Relaxed structures from a DFT study of P substituting for Ru at the coincidence interface of RuAl(110) with Ta-terminated WC-type TaN(0001)

They can include metastable forms and reference structures, such as a clean host or a free molecule. Learned potentials proposed many of the starting structures, and made any amorphous part.

A periodic cell (Al72N60PRu71Ta80), relaxed in r2SCAN with the first 64 atoms held:
284
Lattice="5.9655 8.4365 0 -11.931 8.4365 0 0.6049 -0.4314 24.0188" pbc="T T T"
Ru -0.198 3.877 0.05
Ru 2.674 3.873 0.046
Ru -9.371 7.977 0.029
Ru 2.785 8.096 0.05
Ru 5.657 8.091 0.046
Ru -6.388 12.195 0.029
Ru -3.021 3.96 0.136
Ru -6.536 7.944 0.085
Ru -0.039 8.178 0.136
Ru -3.553 12.163 0.085
Al -7.869 5.762 0.229
Al -4.887 9.981 0.229
Al 1.196 1.733 0.281
Al -4.742 5.963 0.293
Al 4.179 5.951 0.281
Al -1.648 6.105 0.28
Al -1.759 10.181 0.293
Al 1.334 10.323 0.28
Al -1.744 1.773 0.514
Al 1.239 5.992 0.514
Al -7.832 10.123 0.498
Al -4.849 14.341 0.498
N -7.121 5.087 20.329
N -4.138 9.305 20.329
N 0.288 2.91 20.411
N 2.993 4.179 20.408
N -2.124 4.574 20.388
N 0.577 5.854 20.417
N -4.454 6.329 20.361
N -9.497 6.762 20.38
N 3.271 7.128 20.411
N -1.829 7.568 20.38
N -6.803 8.029 20.374
N 5.976 8.397 20.408
N 0.858 8.792 20.388
N -9.223 9.69 20.395
N 3.56 10.072 20.417
N -1.472 10.547 20.361
N -6.514 10.981 20.38
N 1.154 11.786 20.38
N -3.82 12.247 20.374
N -6.24 13.908 20.395
Ta -5.48 4.962 21.841
Ta -7.744 6.663 21.811
Ta -5.074 7.925 21.828
Ta -2.498 9.18 21.841
Ta -4.761 10.881 21.811
Ta -2.091 12.143 21.828
Ta -0.699 1.495 21.908
Ta 2.005 2.802 21.868
Ta -3.192 3.158 21.86
Ta -0.463 4.375 21.855
Ta 2.284 5.713 21.908
Ta -2.798 6.119 21.855
Ta 4.987 7.02 21.868
Ta -0.21 7.376 21.86
Ta -10.173 8.265 21.854
Ta 2.52 8.593 21.855
Ta -7.499 9.578 21.879
Ta 0.185 10.337 21.855
Ta -7.19 12.484 21.854
Ta -4.517 13.796 21.879
Ru -2.602 7.623 24.012
Ru 0.381 11.841 24.012
Al -4.731 3.892 2.287
Ru -6.276 5.943 2.276
Ru -3.234 5.984 2.312
Al -10.753 8.029 2.33
Al -4.767 8.033 2.265
Al -1.744 8.11 2.286
Ru -6.257 10.129 2.333
Ru -3.293 10.162 2.281
Ru -0.252 10.204 2.317
Al -7.766 12.246 2.336
Al -1.787 12.251 2.266
Ru -3.277 14.347 2.329
Ru -0.239 1.751 2.41
Al -1.708 3.873 2.385
Al 1.217 3.889 2.359
Ru -0.278 6.001 2.382
Ru 2.744 5.969 2.411
Al -7.811 8.041 2.358
Al 1.27 8.091 2.392
Al 4.197 8.109 2.357
Ru -9.304 10.177 2.39
Ru 2.701 10.219 2.386
Al -4.83 12.26 2.361
Ru -6.323 14.394 2.388
Ru -3.247 3.871 4.445
Al -7.743 5.951 4.429
Al -4.752 5.963 4.416
Ru -9.257 8.067 4.426
Ru -6.242 8.056 4.399
Ru -3.251 8.074 4.402
Al -4.756 10.168 4.446
Al -1.767 10.184 4.431
Ru -6.266 12.278 4.439
Ru -3.262 12.273 4.406
Ru -0.276 12.291 4.404
Al -4.767 14.386 4.446
Al -1.762 1.766 4.518
Al 1.2 1.761 4.539
Ru -0.273 3.878 4.484
Ru 2.702 3.864 4.465
Al -1.753 5.984 4.478
Al 1.219 5.987 4.513
Al 4.187 5.976 4.537
Ru -0.27 8.098 4.459
Ru 2.709 8.1 4.485
Ru 5.684 8.082 4.46
Al -7.742 10.169 4.458
Al 1.214 10.202 4.505
Al -4.733 3.865 6.522
Ru -6.255 5.955 6.529
Ru -3.235 5.967 6.542
Al -7.748 8.068 6.465
Al -4.741 8.066 6.497
Ru -3.26 10.176 6.545
Al -4.748 12.284 6.5
Al -1.775 12.289 6.514
Ru -3.275 14.398 6.529
Ru -0.278 1.777 6.63
Al -1.767 3.872 6.62
Al 1.208 3.884 6.584
Ru -0.272 5.988 6.621
Ru 2.706 5.995 6.62
Al -10.7 8.102 6.553
Al -1.761 8.082 6.555
Al 1.213 8.099 6.614
Al 4.2 8.102 6.574
Ru -9.204 10.207 6.581
Ru -6.245 10.179 6.557
Ru -0.283 10.191 6.594
Ru 2.713 10.209 6.631
Al -7.714 12.316 6.559
Ru -6.215 14.425 6.578
Al -4.775 5.984 8.496
Al -7.742 5.941 8.582
Ru -9.136 8.07 8.646
Ru -6.299 8.119 8.581
Al -4.742 10.2 8.65
Al -1.835 10.159 8.639
Ru -6.168 12.318 8.643
Ru -3.267 12.317 8.641
Al 1.29 1.79 8.67
Ru 2.721 3.917 8.674
Al -1.79 5.951 8.739
Al 4.286 6.003 8.664
Ru -3.282 8.032 8.674
Ru 2.757 8.11 8.739
Ru 5.717 8.128 8.669
Al 1.22 10.137 8.748
Al -7.717 10.261 8.68
Ru -0.244 12.25 8.658
Al -4.704 14.448 8.67
Al -1.749 1.817 8.768
Ru -3.317 3.892 8.767
Ru -0.261 3.913 8.761
Al 1.25 6.023 8.754
Ru -0.306 8.063 8.758
Al -10.651 8.151 10.53
Al -4.839 8.211 10.482
Al -1.796 12.245 10.536
Al -7.667 12.369 10.528
Al 1.246 8.113 10.749
Al -7.756 8.167 10.745
Al -4.827 3.564 10.808
Al -1.812 3.975 10.777
Al 1.387 4.021 10.784
Al -1.898 7.839 10.789
Al 4.384 8.232 10.773
Al -4.688 12.295 10.757
Ru -0.031 1.909 10.926
Ru 3.007 6.11 10.935
Ru -0.555 10.08 10.904
Ru -3.929 5.935 10.956
Ru -0.111 5.972 11.047
Ru -3.357 10.105 10.974
Ru -6.258 10.245 10.982
Ru -9.13 10.262 10.988
Ru -6.058 14.442 10.992
Ru -3.139 14.428 10.963
Ru 2.816 10.168 11.053
P -6.289 6.127 11.207
Ta -5.147 7.868 13.139
Ta -0.805 1.468 13.212
Ta 1.915 2.69 13.216
Ta -3.098 3.253 13.22
Ta -0.423 4.421 13.208
Ta 2.169 5.691 13.204
Ta -2.718 6.182 13.161
Ta -7.81 6.566 13.217
Ta 4.914 6.908 13.21
Ta -0.114 7.472 13.204
Ta -10.248 8.251 13.152
Ta 2.575 8.634 13.206
Ta -2.397 9.159 13.216
Ta -7.546 9.566 13.191
Ta 0.268 10.438 13.205
Ta -4.82 10.807 13.184
Ta -2.211 12.059 13.171
Ta -7.269 12.472 13.153
Ta -4.557 13.757 13.196
Ta -5.432 4.92 13.264
N 2.957 4.168 14.65
N -4.436 6.317 14.637
N -6.848 8 14.644
N -4.15 9.271 14.635
N -6.559 10.932 14.642
N -3.572 15.152 14.644
N 0.253 2.879 14.684
N -4.754 3.371 14.714
N -2.078 4.616 14.69
N -7.147 5.053 14.673
N 0.55 5.864 14.679
N 3.242 7.098 14.678
N -1.773 7.583 14.688
N 5.944 8.383 14.652
N 0.905 8.837 14.686
N -9.258 9.665 14.651
N 3.533 10.085 14.686
N -1.455 10.531 14.664
N -3.879 12.216 14.659
N -6.276 13.883 14.654
Ta -0.712 1.498 16.1
Ta 1.975 2.773 16.09
Ta -3.08 3.208 16.104
Ta -0.407 4.457 16.1
Ta -5.455 4.914 16.094
Ta 2.271 5.717 16.096
Ta -2.773 6.169 16.08
Ta -7.846 6.598 16.079
Ta 4.958 6.99 16.089
Ta -0.099 7.424 16.095
Ta -5.154 7.866 16.053
Ta -10.248 8.262 16.066
Ta 2.576 8.674 16.099
Ta -2.474 9.126 16.08
Ta -7.555 9.539 16.075
Ta 0.209 10.387 16.094
Ta -4.867 10.814 16.068
Ta -2.175 12.084 16.069
Ta -7.267 12.48 16.065
Ta -4.573 13.759 16.079
N 0.29 2.908 17.542
N 2.981 4.183 17.533
N -2.09 4.608 17.536
N -7.148 5.053 17.512
N 0.592 5.864 17.541
N -4.463 6.321 17.512
N 3.272 7.125 17.541
N -1.788 7.569 17.525
N -6.844 8.011 17.509
N 5.964 8.401 17.534
N 0.892 8.824 17.536
N -4.167 9.269 17.503
N -9.242 9.673 17.523
N 3.574 10.081 17.544
N -1.483 10.536 17.517
N -6.559 10.951 17.513
N 1.196 11.789 17.534
N -3.864 12.228 17.511
N -6.26 13.891 17.524
N -3.576 15.171 17.516
Ta -7.834 6.613 18.944
Ta -5.148 7.877 18.942
Ta -4.852 10.83 18.941
Ta -2.166 12.094 18.946
Ta -0.704 1.504 18.997
Ta 1.989 2.78 18.977
Ta -3.091 3.191 18.978
Ta -0.408 4.458 18.982
Ta -5.454 4.915 18.956
Ta 2.278 5.722 18.995
Ta -2.783 6.159 18.963
Ta 4.972 6.998 18.977
Ta -0.109 7.409 18.975
Ta -10.232 8.281 18.966
Ta 2.574 8.675 18.982
Ta -2.472 9.132 18.952
Ta -7.538 9.559 18.97
Ta 0.199 10.376 18.966
Ta -7.249 12.499 18.965
Ta -4.555 13.777 18.971

A periodic cell (Al72N60PRu71Ta80), relaxed in r2SCAN with the first 64 atoms held:
284
Lattice="5.9655 8.4365 0 -11.931 8.4365 0 0.6049 -0.4314 24.0188" pbc="T T T"
Ru -0.198 3.877 0.05
Ru 2.674 3.873 0.046
Ru -9.371 7.977 0.029
Ru 2.785 8.096 0.05
Ru 5.657 8.091 0.046
Ru -6.388 12.195 0.029
Ru -3.021 3.96 0.136
Ru -6.536 7.944 0.085
Ru -0.039 8.178 0.136
Ru -3.553 12.163 0.085
Al -7.869 5.762 0.229
Al -4.887 9.981 0.229
Al 1.196 1.733 0.281
Al -4.742 5.963 0.293
Al 4.179 5.951 0.281
Al -1.648 6.105 0.28
Al -1.759 10.181 0.293
Al 1.334 10.323 0.28
Al -1.744 1.773 0.514
Al 1.239 5.992 0.514
Al -7.832 10.123 0.498
Al -4.849 14.341 0.498
N -7.121 5.087 20.329
N -4.138 9.305 20.329
N 0.288 2.91 20.411
N 2.993 4.179 20.408
N -2.124 4.574 20.388
N 0.577 5.854 20.417
N -4.454 6.329 20.361
N -9.497 6.762 20.38
N 3.271 7.128 20.411
N -1.829 7.568 20.38
N -6.803 8.029 20.374
N 5.976 8.397 20.408
N 0.858 8.792 20.388
N -9.223 9.69 20.395
N 3.56 10.072 20.417
N -1.472 10.547 20.361
N -6.514 10.981 20.38
N 1.154 11.786 20.38
N -3.82 12.247 20.374
N -6.24 13.908 20.395
Ta -5.48 4.962 21.841
Ta -7.744 6.663 21.811
Ta -5.074 7.925 21.828
Ta -2.498 9.18 21.841
Ta -4.761 10.881 21.811
Ta -2.091 12.143 21.828
Ta -0.699 1.495 21.908
Ta 2.005 2.802 21.868
Ta -3.192 3.158 21.86
Ta -0.463 4.375 21.855
Ta 2.284 5.713 21.908
Ta -2.798 6.119 21.855
Ta 4.987 7.02 21.868
Ta -0.21 7.376 21.86
Ta -10.173 8.265 21.854
Ta 2.52 8.593 21.855
Ta -7.499 9.578 21.879
Ta 0.185 10.337 21.855
Ta -7.19 12.484 21.854
Ta -4.517 13.796 21.879
Ru -2.602 7.623 24.012
Ru 0.381 11.841 24.012
Al -4.744 3.88 2.291
Ru -6.286 5.928 2.281
Ru -3.247 5.971 2.318
Al -10.76 8.016 2.331
Al -4.778 8.02 2.266
Al -1.76 8.097 2.287
Ru -6.264 10.114 2.33
Ru -3.3 10.149 2.278
Ru -0.264 10.19 2.321
Al -7.776 12.233 2.33
Al -1.798 12.239 2.271
Ru -3.283 14.332 2.335
Ru -0.251 1.736 2.402
Al -1.73 3.861 2.385
Al 1.204 3.876 2.352
Ru -0.294 5.988 2.382
Ru 2.735 5.954 2.407
Al -7.821 8.027 2.357
Al 1.257 8.077 2.393
Al 4.185 8.094 2.352
Ru -9.31 10.16 2.383
Ru 2.685 10.202 2.38
Al -4.834 12.246 2.359
Ru -6.329 14.378 2.387
Ru 2.683 3.84 4.448
Al -7.757 5.928 4.447
Al -4.774 5.938 4.433
Ru -9.268 8.039 4.428
Ru -6.257 8.032 4.404
Ru -3.276 8.046 4.409
Ru 5.66 8.055 4.449
Al -7.758 10.146 4.445
Al -4.764 10.145 4.431
Al -1.795 10.158 4.43
Ru -6.279 12.258 4.428
Ru -3.277 12.256 4.417
Ru -0.297 12.266 4.415
Al -1.8 1.74 4.486
Al 1.183 1.734 4.516
Ru -3.281 3.85 4.453
Ru -0.306 3.855 4.466
Al 4.166 5.95 4.532
Al -1.793 5.957 4.503
Al 1.196 5.959 4.508
Ru -0.297 8.066 4.455
Ru 2.684 8.067 4.484
Al 1.194 10.174 4.501
Al -4.776 14.365 4.461
Al 1.166 3.84 6.526
Al -7.754 8.043 6.476
Al -4.784 8.026 6.524
Al -10.742 8.06 6.529
Ru -6.255 10.145 6.529
Ru -3.299 10.136 6.546
Al -1.804 12.249 6.535
Al -7.74 12.277 6.529
Al -4.784 12.262 6.501
Ru -0.335 1.737 6.572
Al -4.773 3.816 6.56
Al -1.797 3.852 6.609
Ru -6.277 5.917 6.553
Ru -3.297 5.928 6.594
Ru -0.299 5.956 6.622
Ru 2.674 5.963 6.612
Al -1.797 8.036 6.554
Al 1.185 8.065 6.611
Al 4.17 8.056 6.571
Ru -0.314 10.149 6.583
Ru -9.232 10.172 6.561
Ru 2.689 10.169 6.619
Ru -6.253 14.384 6.575
Ru -3.284 14.367 6.564
Al 1.212 1.733 8.529
Ru 2.653 3.907 8.619
Al -4.851 5.897 8.648
Ru -9.209 8.018 8.616
Ru -6.355 8.049 8.635
Al -1.881 10.127 8.639
Al -7.748 10.193 8.588
Ru -6.267 12.244 8.649
Ru -3.362 12.235 8.636
Al -1.74 1.766 8.741
Ru -0.24 3.846 8.732
Al -7.77 5.867 8.668
Al -1.801 5.907 8.745
Al 4.237 5.978 8.658
Ru -3.311 7.997 8.668
Ru 2.718 8.1 8.738
Ru 5.695 8.09 8.671
Al -4.817 10.111 8.653
Al 1.179 10.129 8.741
Ru -0.309 12.2 8.677
Al -4.773 14.362 8.665
Ru -3.296 3.81 8.761
Al 1.188 6.029 8.756
Ru -0.344 8.062 8.754
Al -10.723 7.908 10.528
Al -4.867 7.98 10.514
Al -1.884 12.199 10.512
Al -7.778 12.32 10.537
Al -7.705 7.922 10.731
Al 1.211 8.094 10.745
Al -4.821 12.246 10.741
Al -4.885 3.62 10.793
Al -1.722 3.837 10.752
Al 1.286 4.094 10.759
Al -1.951 7.868 10.785
Al 4.325 8.196 10.761
Ru 0.261 1.805 10.93
Ru -3.556 5.818 10.929
Ru 2.912 6.06 10.898
Ru -0.628 10.043 10.947
Ru -6.378 5.795 10.991
Ru -0.268 5.976 11.04
Ru -3.493 10.077 10.988
Ru -6.438 10.173 10.958
Ru 2.802 10.16 11.03
Ru -6.197 14.371 10.983
Ru -3.293 14.36 10.973
P -9.266 9.832 11.277
Ta -5.125 7.888 13.148
Ta -2.116 12.108 13.148
Ta -0.768 1.486 13.194
Ta 1.978 2.764 13.247
Ta -3.077 3.268 13.208
Ta -0.399 4.438 13.214
Ta -5.348 4.965 13.224
Ta 2.198 5.697 13.221
Ta -2.682 6.228 13.207
Ta -7.788 6.573 13.198
Ta 4.913 6.925 13.211
Ta -0.107 7.489 13.209
Ta -10.229 8.243 13.155
Ta 2.588 8.655 13.201
Ta -2.38 9.193 13.222
Ta -7.549 9.552 13.221
Ta 0.305 10.438 13.208
Ta -4.818 10.79 13.188
Ta -7.239 12.487 13.181
Ta -4.559 13.769 13.173
N -6.834 8.013 14.647
N 5.95 8.401 14.645
N -3.851 12.224 14.633
N -6.268 13.89 14.65
N -3.564 15.148 14.642
N 0.281 2.891 14.68
N -4.727 3.389 14.71
N 2.975 4.187 14.672
N -2.058 4.633 14.689
N -7.104 5.074 14.651
N 0.565 5.88 14.682
N -4.413 6.342 14.655
N 3.255 7.109 14.681
N -1.751 7.613 14.706
N 0.923 8.851 14.69
N -4.129 9.298 14.651
N -9.254 9.669 14.665
N 3.556 10.093 14.669
N -1.428 10.555 14.656
N -6.548 10.943 14.652
Ta -0.697 1.509 16.092
Ta 1.988 2.78 16.099
Ta -3.063 3.219 16.099
Ta -0.391 4.467 16.103
Ta -5.439 4.925 16.087
Ta 2.283 5.73 16.106
Ta -2.757 6.185 16.093
Ta -7.834 6.606 16.07
Ta 4.97 7 16.089
Ta -0.083 7.439 16.101
Ta -5.14 7.879 16.059
Ta -10.239 8.268 16.069
Ta 2.591 8.686 16.098
Ta -2.458 9.145 16.086
Ta -7.544 9.547 16.085
Ta 0.227 10.402 16.093
Ta -4.85 10.826 16.069
Ta -2.158 12.096 16.055
Ta -7.255 12.488 16.078
Ta -4.561 13.763 16.071
N 0.298 2.914 17.543
N -4.758 3.361 17.53
N 2.988 4.189 17.54
N -2.08 4.615 17.537
N -7.139 5.06 17.505
N 0.601 5.872 17.544
N -4.454 6.33 17.515
N -9.534 6.738 17.512
N 3.282 7.134 17.541
N -1.776 7.58 17.531
N -6.836 8.017 17.511
N 5.972 8.408 17.532
N 0.903 8.834 17.536
N -4.156 9.279 17.506
N -9.234 9.678 17.528
N 3.586 10.088 17.539
N -1.471 10.548 17.515
N -6.549 10.957 17.518
N -3.853 12.236 17.506
N -6.25 13.898 17.523
Ta -7.83 6.616 18.942
Ta -5.143 7.881 18.944
Ta -4.846 10.835 18.942
Ta -2.16 12.099 18.943
Ta -0.699 1.507 18.995
Ta 1.993 2.783 18.981
Ta -3.086 3.195 18.976
Ta -0.404 4.461 18.983
Ta -5.45 4.919 18.954
Ta 2.283 5.726 18.999
Ta -2.778 6.163 18.966
Ta 4.977 7.002 18.977
Ta -0.104 7.414 18.977
Ta -10.227 8.284 18.966
Ta 2.58 8.68 18.982
Ta -2.467 9.137 18.954
Ta -7.533 9.562 18.973
Ta 0.205 10.381 18.966
Ta -7.244 12.503 18.969
Ta -4.55 13.781 18.969

A periodic cell (Al72N60PRu71Ta80), relaxed in r2SCAN with the first 64 atoms held:
284
Lattice="5.9655 8.4365 0 -11.931 8.4365 0 0.6049 -0.4314 24.0188" pbc="T T T"
Ru -0.198 3.877 0.05
Ru 2.674 3.873 0.046
Ru -9.371 7.977 0.029
Ru 2.785 8.096 0.05
Ru 5.657 8.091 0.046
Ru -6.388 12.195 0.029
Ru -3.021 3.96 0.136
Ru -6.536 7.944 0.085
Ru -0.039 8.178 0.136
Ru -3.553 12.163 0.085
Al -7.869 5.762 0.229
Al -4.887 9.981 0.229
Al 1.196 1.733 0.281
Al -4.742 5.963 0.293
Al 4.179 5.951 0.281
Al -1.648 6.105 0.28
Al -1.759 10.181 0.293
Al 1.334 10.323 0.28
Al -1.744 1.773 0.514
Al 1.239 5.992 0.514
Al -7.832 10.123 0.498
Al -4.849 14.341 0.498
N -7.121 5.087 20.329
N -4.138 9.305 20.329
N 0.288 2.91 20.411
N 2.993 4.179 20.408
N -2.124 4.574 20.388
N 0.577 5.854 20.417
N -4.454 6.329 20.361
N -9.497 6.762 20.38
N 3.271 7.128 20.411
N -1.829 7.568 20.38
N -6.803 8.029 20.374
N 5.976 8.397 20.408
N 0.858 8.792 20.388
N -9.223 9.69 20.395
N 3.56 10.072 20.417
N -1.472 10.547 20.361
N -6.514 10.981 20.38
N 1.154 11.786 20.38
N -3.82 12.247 20.374
N -6.24 13.908 20.395
Ta -5.48 4.962 21.841
Ta -7.744 6.663 21.811
Ta -5.074 7.925 21.828
Ta -2.498 9.18 21.841
Ta -4.761 10.881 21.811
Ta -2.091 12.143 21.828
Ta -0.699 1.495 21.908
Ta 2.005 2.802 21.868
Ta -3.192 3.158 21.86
Ta -0.463 4.375 21.855
Ta 2.284 5.713 21.908
Ta -2.798 6.119 21.855
Ta 4.987 7.02 21.868
Ta -0.21 7.376 21.86
Ta -10.173 8.265 21.854
Ta 2.52 8.593 21.855
Ta -7.499 9.578 21.879
Ta 0.185 10.337 21.855
Ta -7.19 12.484 21.854
Ta -4.517 13.796 21.879
Ru -2.602 7.623 24.012
Ru 0.381 11.841 24.012
Al -4.743 8.027 2.225
Al -4.747 3.882 2.289
Ru -6.279 5.936 2.277
Ru -3.24 5.968 2.319
Al -10.753 8.018 2.318
Al -7.831 8.032 2.34
Al -1.76 8.103 2.288
Al 4.166 8.092 2.327
Ru -6.26 10.121 2.332
Ru -3.296 10.164 2.284
Ru -0.262 10.19 2.321
Al -7.771 12.237 2.342
Al -1.791 12.245 2.272
Ru -3.282 14.332 2.335
Ru -0.247 1.738 2.411
Al -1.718 3.86 2.39
Al 1.205 3.88 2.365
Ru 2.73 5.949 2.412
Ru -0.292 5.99 2.387
Al 1.256 8.079 2.386
Ru -9.312 10.172 2.387
Ru 2.688 10.209 2.384
Al -4.837 12.254 2.371
Ru -6.328 14.383 2.39
Ru -6.194 8.043 4.32
Ru -3.274 3.85 4.446
Al -7.744 5.941 4.441
Al -4.762 5.932 4.435
Ru -9.265 8.049 4.42
Ru -3.27 8.056 4.41
Ru 5.63 8.061 4.398
Al -1.795 10.172 4.438
Ru -3.268 12.29 4.432
Ru -0.296 12.272 4.417
Al -1.79 1.747 4.513
Al 1.188 1.736 4.546
Ru 2.686 3.817 4.478
Ru -0.295 3.851 4.491
Al 4.159 5.946 4.545
Al -1.788 5.959 4.507
Al 1.2 5.952 4.515
Ru -0.295 8.07 4.452
Ru 2.675 8.075 4.474
Al -7.749 10.156 4.457
Al -4.755 10.178 4.454
Al 1.19 10.181 4.505
Ru -6.28 12.274 4.45
Al -4.775 14.379 4.474
Al -7.583 8.052 6.266
Al -10.861 8.069 6.407
Al -4.767 3.824 6.549
Al -4.79 8.046 6.516
Al 4.156 8.067 6.54
Al -4.75 12.296 6.502
Al -1.81 12.274 6.542
Ru -0.309 1.738 6.633
Al 1.206 3.834 6.576
Al -1.809 3.851 6.605
Ru -6.273 5.924 6.562
Ru -3.296 5.945 6.591
Ru -0.295 5.951 6.626
Ru 2.664 5.96 6.624
Al -1.793 8.043 6.556
Al 1.18 8.07 6.613
Ru -6.261 10.172 6.572
Ru -3.29 10.15 6.565
Ru -0.317 10.16 6.591
Ru 2.68 10.175 6.622
Al -7.77 12.278 6.562
Ru -6.249 14.407 6.604
Ru -9.212 10.03 6.669
Ru -3.262 14.525 6.655
P -9.041 8.061 8.199
Al -4.867 5.917 8.648
Ru -6.523 8.047 8.629
Ru -6.213 12.291 8.63
Al 1.197 1.836 8.66
Ru -0.292 3.899 8.722
Ru 2.682 3.862 8.699
Al -7.722 5.791 8.708
Al -1.828 5.934 8.746
Al 4.226 5.964 8.667
Ru -3.344 8.007 8.665
Ru 2.725 8.09 8.731
Ru 5.671 8.1 8.654
Al -4.808 10.124 8.675
Al -1.877 10.125 8.656
Al 1.19 10.12 8.746
Al -7.693 10.306 8.721
Ru -0.293 12.189 8.675
Ru -3.345 12.274 8.658
Al -4.778 14.371 8.695
Al -1.779 1.794 8.765
Ru -3.317 3.839 8.755
Al 1.212 6.005 8.763
Ru -0.341 8.05 8.753
Al -10.546 8.101 10.402
Al -4.913 8.01 10.491
Al -1.851 12.19 10.531
Al -7.692 12.361 10.545
Al 1.218 8.076 10.74
Al -4.896 3.64 10.799
Al -1.764 3.853 10.753
Al 1.276 4.02 10.77
Al -1.953 7.874 10.781
Al -7.779 8.049 10.837
Al 4.323 8.211 10.774
Al -4.816 12.251 10.755
Ru -0.011 1.807 10.889
Ru -3.587 5.842 10.93
Ru 2.938 6.073 10.918
Ru -0.579 10.034 10.94
Ru -6.42 5.867 10.989
Ru -0.255 5.965 11.043
Ru -3.434 10.075 10.987
Ru -6.312 10.182 10.979
Ru 2.758 10.157 11.042
Ru -9.17 10.25 11.028
Ru -3.315 14.348 11.029
Ru -6.121 14.475 10.972
Ta -5.119 7.899 13.144
Ta -10.24 8.248 13.115
Ta -0.8 1.468 13.199
Ta 1.932 2.699 13.208
Ta -3.092 3.266 13.212
Ta -0.414 4.428 13.212
Ta -5.351 4.967 13.227
Ta 2.185 5.683 13.215
Ta -2.689 6.222 13.205
Ta -7.781 6.567 13.207
Ta 4.909 6.913 13.209
Ta -0.108 7.478 13.21
Ta 2.573 8.643 13.207
Ta -2.374 9.188 13.224
Ta -7.538 9.568 13.201
Ta 0.302 10.439 13.214
Ta -4.797 10.802 13.191
Ta -2.116 12.094 13.165
Ta -7.251 12.482 13.16
Ta -4.547 13.774 13.189
N -6.833 8.012 14.646
N 5.951 8.386 14.638
N -9.257 9.664 14.646
N -6.547 10.94 14.645
N -3.847 12.225 14.648
N -3.566 15.159 14.638
N 0.266 2.882 14.677
N -4.732 3.389 14.713
N 2.968 4.172 14.659
N -2.067 4.628 14.692
N -7.105 5.074 14.658
N 0.558 5.869 14.685
N -4.414 6.34 14.655
N 3.247 7.101 14.68
N -1.752 7.607 14.709
N 0.916 8.845 14.694
N -4.125 9.295 14.651
N 3.543 10.086 14.68
N -1.428 10.553 14.664
N -6.266 13.888 14.652
Ta -0.703 1.501 16.093
Ta 1.982 2.775 16.088
Ta -3.068 3.215 16.102
Ta -0.397 4.46 16.101
Ta -5.441 4.924 16.09
Ta 2.279 5.72 16.101
Ta -2.76 6.182 16.094
Ta -7.836 6.608 16.072
Ta 4.966 6.994 16.087
Ta -0.087 7.433 16.102
Ta -5.143 7.879 16.057
Ta -10.242 8.265 16.057
Ta 2.586 8.679 16.101
Ta -2.46 9.141 16.089
Ta -7.547 9.544 16.075
Ta 0.224 10.399 16.097
Ta -4.852 10.825 16.07
Ta -2.159 12.095 16.063
Ta -7.258 12.484 16.067
Ta -4.563 13.763 16.074
N 0.295 2.909 17.541
N 2.987 4.185 17.534
N -2.082 4.612 17.538
N -7.14 5.06 17.508
N 0.598 5.867 17.544
N -4.456 6.329 17.516
N -9.535 6.739 17.512
N 3.279 7.129 17.541
N -1.778 7.577 17.532
N -6.837 8.017 17.509
N 5.97 8.404 17.529
N 0.901 8.83 17.539
N -4.158 9.278 17.506
N -9.237 9.676 17.521
N 3.582 10.085 17.542
N -1.473 10.545 17.518
N -6.551 10.956 17.514
N 1.206 11.796 17.533
N -3.855 12.235 17.51
N -6.253 13.895 17.523
Ta -7.831 6.616 18.942
Ta -5.144 7.88 18.944
Ta -4.848 10.834 18.942
Ta -2.161 12.099 18.945
Ta -0.7 1.505 18.995
Ta 1.992 2.781 18.976
Ta -3.087 3.194 18.978
Ta -0.404 4.459 18.983
Ta -5.45 4.918 18.955
Ta 2.282 5.724 18.997
Ta -2.779 6.162 18.967
Ta 4.975 7 18.976
Ta -0.105 7.412 18.978
Ta -10.228 8.283 18.963
Ta 2.579 8.677 18.983
Ta -2.468 9.136 18.955
Ta -7.534 9.562 18.97
Ta 0.204 10.379 18.968
Ta -7.245 12.502 18.966
Ta -4.551 13.78 18.969
